Relaxed structures: Sr0.5Pb0.5Zr0.25Ti0.75O3/KNbO3 on Sr0.5Pb0.5Zr0.25Ti0.75O3(001)

Each layer is strained to the substrate's lattice, and an alloy is one ordered cell. In a superlattice, the layers' middles were held while the interfaces relaxed.

Bulk KNbO3, strained in its (001) plane, started from a⁻a⁻c⁻ tilts (KNbO3), relaxed in r2SCAN:
{"group": "P4/mmm", "cell": {"a": 3.97, "c": 4.006}, "sites": [["K", "1d", 0.5, 0.5, 0.5], ["Nb", "1a", 0, 0, 0], ["O", "1b", 0, 0, 0.5], ["O", "2f", 0, 0.5, 0]]}

A superlattice of the two layers (11 K, 11 Nb, 72 O, 6 Pb, 7 Sr, 10 Ti and 3 Zr atoms), relaxed in r2SCAN:
120
Lattice="5.615 0 0 0 5.615 0 0.0447 -0.0926 47.9615" pbc="T T T"
Nb 5.613 0.111 0.051
K 2.821 0.02 1.972
K 0.025 2.842 1.96
O 2.785 2.811 1.986
O 5.613 5.6 1.967
Nb 2.902 2.815 3.935
Nb 0.091 0.007 4.042
O 1.357 1.408 3.986
O 4.177 1.396 3.977
O 1.36 4.213 3.993
O 4.176 4.225 3.984
K 2.828 0.002 6.008
O 5.602 0.002 5.997
K 0.016 2.81 6.008
O 2.8 2.807 6.009
Nb 5.615 0 8.012
O 1.403 1.404 8.011
O 4.211 1.403 8.013
Nb 2.807 2.808 8.012
O 1.404 4.212 8.011
O 4.212 4.211 8.013
K 2.807 0 10.015
O 5.616 0 10.015
O 2.806 2.808 10.015
K 5.615 2.808 10.015
Nb 5.615 0 12.018
O 1.403 1.404 12.019
O 4.211 1.403 12.017
Nb 2.808 2.808 12.018
O 1.404 4.212 12.019
O 4.212 4.211 12.017
K 2.808 0 14.021
O 5.614 0 14.021
O 2.809 2.807 14.021
K 5.615 2.807 14.021
Nb 5.526 0 15.993
O 1.434 1.393 16.015
O 4.251 1.407 16.025
O 1.435 4.222 16.019
O 4.251 4.207 16.028
Nb 2.713 2.807 16.051
O 0.019 0.003 18.026
K 2.806 0.003 18.006
O 2.796 2.799 18.009
K 5.607 2.809 18.022
Nb 0.069 0.007 19.983
O 4.181 1.386 20.021
O 4.151 4.251 20.009
O 1.416 1.367 20.094
Nb 2.886 2.822 20.088
O 1.38 4.2 20.063
O 5.516 -0.034 21.959
O 2.866 2.812 21.993
Sr 2.841 0.031 22.098
K 0.025 2.816 22.087
Zr 5.624 0.018 24.034
O 1.403 1.503 23.991
O 1.648 4.313 23.983
O 4.026 1.268 24.099
Ti 2.78 2.81 24.147
O 4.305 4.024 24.2
Sr 2.789 0.036 26.079
O 2.731 2.745 26.068
Pb 5.501 2.957 26.084
O 0.156 5.481 26.125
O 4.201 4.134 27.902
Ti 5.617 0.11 28.021
O 4.218 1.308 27.962
O 1.455 1.298 28.138
Ti 2.777 2.878 28.054
O 1.45 4.143 28.124
O 5.474 5.44 29.941
Sr 2.811 0.043 29.963
O 2.994 2.788 30.006
Pb 5.547 2.901 29.958
O 1.255 1.63 31.86
O 1.711 4.373 31.942
Zr 5.632 -0.036 32.005
Ti 2.825 2.772 32.005
O 3.938 1.171 32.068
O 4.394 3.914 32.151
O 2.674 2.727 34.021
Sr 2.827 -0.06 34.067
O 0.173 0.007 34.073
Pb 0.05 2.753 34.07
O 4.252 1.374 35.925
O 4.183 4.21 35.866
Ti 5.639 -0.05 35.994
Ti 2.832 2.758 35.994
O 1.48 1.305 36.123
O 1.411 4.142 36.064
Sr 2.837 -0.04 37.921
Pb 5.613 2.762 37.919
O 5.49 5.508 37.915
O 2.989 2.788 37.968
O 1.289 1.578 39.872
O 1.73 4.331 39.936
Zr 5.639 -0.034 39.99
O 3.949 1.119 40.048
Ti 2.846 2.763 39.994
O 4.439 3.855 40.084
O 2.741 2.715 42.005
Sr 2.837 -0.033 42.063
Pb 0.061 2.887 42.054
O 0.128 5.418 42.075
O 4.249 1.261 43.949
O 4.188 4.105 43.946
Ti 0.049 0.056 44.008
O 1.493 1.198 44.035
Ti 2.853 2.811 43.989
O 1.42 4.037 44.059
Pb 0.086 2.931 45.94
O 5.593 5.409 45.946
Sr 2.867 0.001 45.956
O 2.872 2.672 45.96
O 1.452 4.076 47.838
O 1.457 1.258 47.864
O 4.228 1.261 47.9
Ti 2.867 2.83 47.935
O 4.231 4.075 47.892
